Relaxed structures from a DFT study of one Re atom on free-standing graphene with a trivacancy

They can include metastable forms and reference structures, such as a clean host or a free molecule. Learned potentials proposed many of the starting structures, and made any amorphous part.

A slab (C69Re, net moment 3 μB), relaxed in r2SCAN+rVV10:
70
Lattice="14.7285 0 0 -7.3642 12.7552 0 0 0 14" pbc="T T F"
C 7.363 9.917 6.799
C 6.211 10.704 6.782
C 8.514 10.705 6.776
C -0.002 1.591 6.902
C -1.209 2.309 6.939
C 1.206 2.308 6.942
C -1.221 3.719 6.939
C 1.218 3.719 6.941
C -0.001 4.433 6.923
C -2.458 5.829 6.941
C -0.001 5.849 6.921
C 2.454 5.829 6.944
C -3.687 6.525 6.944
C 1.229 6.55 6.927
C 3.684 6.524 6.947
C -1.231 6.55 6.926
C -3.695 7.947 6.924
C 3.692 7.947 6.928
C 6.127 7.883 6.937
C 8.599 7.883 6.934
C -1.235 7.967 6.934
C 1.232 7.967 6.935
C 7.363 8.532 6.938
C -4.927 8.641 6.897
C 4.924 8.641 6.901
C -2.473 8.67 6.933
C -0.001 8.673 6.949
C 2.47 8.669 6.936
C -4.952 10.073 6.854
C 4.948 10.073 6.858
C 7.363 0.141 7.045
C 2.424 1.566 7.029
C 9.842 1.555 7.049
C 12.302 1.566 7.026
C 3.657 2.265 7.018
C 6.127 2.255 7.047
C 8.599 2.255 7.046
C 11.068 2.265 7.016
C 3.667 3.684 6.989
C 6.13 3.666 7.022
C 8.596 3.666 7.02
C 11.059 3.685 6.986
C -2.454 4.414 6.957
C 2.451 4.414 6.96
C 4.896 4.377 6.994
C 7.363 4.366 7.01
C 9.83 4.378 6.992
C 4.897 5.789 6.966
C 7.363 5.779 6.981
C 9.828 5.789 6.963
C 6.128 6.477 6.962
C 8.598 6.477 6.96
C -2.49 10.09 6.965
C -0.001 10.09 6.988
C 2.487 10.09 6.968
C -3.733 10.791 6.957
C -1.245 10.79 7.004
C 1.242 10.79 7.005
C 3.73 10.79 6.96
C -3.796 12.216 7.048
C -1.257 12.2 7.035
C 1.254 12.2 7.035
C 3.794 12.216 7.048
C 4.85 0.147 7.051
C 9.876 0.147 7.051
C 2.311 0.165 7.109
C 12.415 0.165 7.108
C 4.884 1.555 7.05
C 7.363 1.554 7.054
Re 7.362 12.343 7.224

A slab (C69Re, net moment 3 μB), relaxed in r2SCAN+rVV10:
70
Lattice="14.7285 0 0 -7.3642 12.7552 0 0 0 14" pbc="T T F"
Re 7.362 12.339 6.771
C 4.85 0.145 6.945
C 9.876 0.145 6.947
C 2.311 0.162 6.88
C 12.414 0.162 6.884
C 2.424 1.564 6.945
C 4.884 1.553 6.935
C 7.363 1.552 6.939
C 9.842 1.553 6.942
C 6.127 2.253 6.938
C 8.599 2.253 6.943
C -3.797 12.214 6.949
C 3.793 12.214 6.95
C 7.363 0.139 6.955
C 12.301 1.564 6.955
C -1.209 2.308 7.029
C 1.206 2.307 7.022
C 3.657 2.263 6.954
C 11.068 2.263 6.966
C -1.221 3.718 7.021
C 1.218 3.718 7.013
C 3.667 3.683 6.974
C 6.129 3.664 6.955
C 8.596 3.664 6.962
C 11.059 3.683 6.988
C -2.454 4.413 7.008
C -0.001 4.431 7.031
C 2.451 4.413 6.995
C 4.896 4.376 6.974
C 7.363 4.364 6.969
C 9.83 4.376 6.986
C -2.458 5.828 7.027
C -0.001 5.847 7.036
C 2.454 5.828 7.014
C 4.897 5.788 7.005
C 7.363 5.777 7.001
C 9.828 5.788 7.018
C -3.687 6.523 7.036
C -1.231 6.549 7.041
C 1.229 6.548 7.033
C 3.684 6.523 7.021
C 6.128 6.475 7.019
C 8.598 6.475 7.027
C -1.235 7.965 7.046
C 1.232 7.965 7.039
C -0.001 8.671 7.034
C 2.47 8.668 7.047
C -2.49 10.088 7.035
C -0.002 10.089 7.008
C 2.487 10.088 7.027
C -3.733 10.789 7.046
C -1.245 10.788 6.997
C 1.242 10.788 6.994
C 3.73 10.789 7.039
C -1.257 12.198 6.967
C 1.254 12.199 6.966
C -0.001 1.59 7.069
C -3.695 7.945 7.066
C 3.692 7.945 7.052
C 6.127 7.881 7.054
C 8.599 7.881 7.063
C 7.363 8.53 7.062
C -4.927 8.64 7.102
C 4.924 8.639 7.09
C -2.473 8.668 7.058
C -4.952 10.071 7.15
C 4.948 10.071 7.14
C 7.363 9.915 7.206
C 6.211 10.702 7.22
C 8.514 10.703 7.229
